Relaxed crystal structures

NaCaAs (P-62m), relaxed in r2SCAN+rVV10:
{"group": "P-62m", "cell": {"a": 7.526, "c": 4.394}, "sites": [["Na", "3f", 0.2437, 0, 0], ["Ca", "3g", 0.5856, 0, 0.5], ["As", "1b", 0, 0, 0.5], ["As", "2c", "1/3", "2/3", 0]]}

K4Ca2Sb2Te (I4/mmm), relaxed in r2SCAN+rVV10:
{"group": "I4/mmm", "cell": {"a": 5.514, "c": 24.19}, "sites": [["Te", "2a", 0, 0, 0], ["K", "8g", 0, 0.5, 0.0871], ["Sb", "4e", 0, 0, 0.3165], ["Ca", "4d", 0, 0.5, 0.25]]}

K4Ca2As2Te (I4/mmm), relaxed in r2SCAN+rVV10:
{"group": "I4/mmm", "cell": {"a": 5.272, "c": 23.526}, "sites": [["Te", "2a", 0, 0, 0], ["K", "8g", 0, 0.5, 0.0926], ["As", "4e", 0, 0, 0.3116], ["Ca", "4d", 0, 0.5, 0.25]]}

LiCaAs (F-43m), relaxed in r2SCAN+rVV10:
{"group": "F-43m", "cell": {"a": 6.628}, "sites": [["Ca", "4a", 0, 0, 0], ["Li", "4b", 0.5, 0.5, 0.5], ["As", "4c", 0.25, 0.25, 0.25]]}
